Relaxed structures: R-3m Sb(01-15) on P21/m V2O5(001)

3 cells of Sb(01-15) on 4 of V2O5(001), with [3-411] along [1-20]; the film is strained by −2.8% and −3.8% in the plane and +1.5% along its normal. The learned potential PET-MAD placed the film on the substrate, for up to three pairs of terminations. DFT then relaxed up to 6 Å on each side of the interface, with the rest of the substrate held and the rest of the film rigid, and the same atoms of each slab alone.

The strained slab of R-3m Sb(01-15) alone (Sb36), relaxed in r2SCAN+rVV10:
36
Lattice="7.0981 6.2482 0 -7.0981 6.2482 0 0 0 24" pbc="T T F"
Sb 2.523 2.329 6.925
Sb -4.575 4.412 6.925
Sb 2.523 6.494 6.925
Sb 0.717 4.412 7.646
Sb -6.381 6.495 7.646
Sb 0.717 8.577 7.646
Sb -1.625 2.329 8.751
Sb -1.626 6.494 8.751
Sb -1.626 10.66 8.751
Sb -3.397 4.412 9.542
Sb 3.701 6.494 9.542
Sb -3.397 8.577 9.542
Sb 1.461 4.411 10.541
Sb -5.637 6.494 10.54
Sb 1.461 8.577 10.54
Sb -0.361 2.329 11.311
Sb -0.361 6.494 11.311
Sb -0.361 10.66 11.311
Sb -2.579 4.409 12.691
Sb 4.519 6.491 12.691
Sb -2.579 8.574 12.691
Sb 2.731 4.412 13.538
Sb -4.367 6.495 13.538
Sb 2.731 8.578 13.538
Sb 0.448 2.331 14.575
Sb 0.448 6.496 14.575
Sb 0.448 10.662 14.575
Sb -1.367 4.415 15.285
Sb 5.732 6.498 15.285
Sb -1.367 8.581 15.285
Sb 3.417 4.414 16.517
Sb -3.681 6.497 16.517
Sb 3.417 8.579 16.517
Sb 1.583 2.332 17.195
Sb 1.584 6.498 17.195
Sb 1.584 10.663 17.195
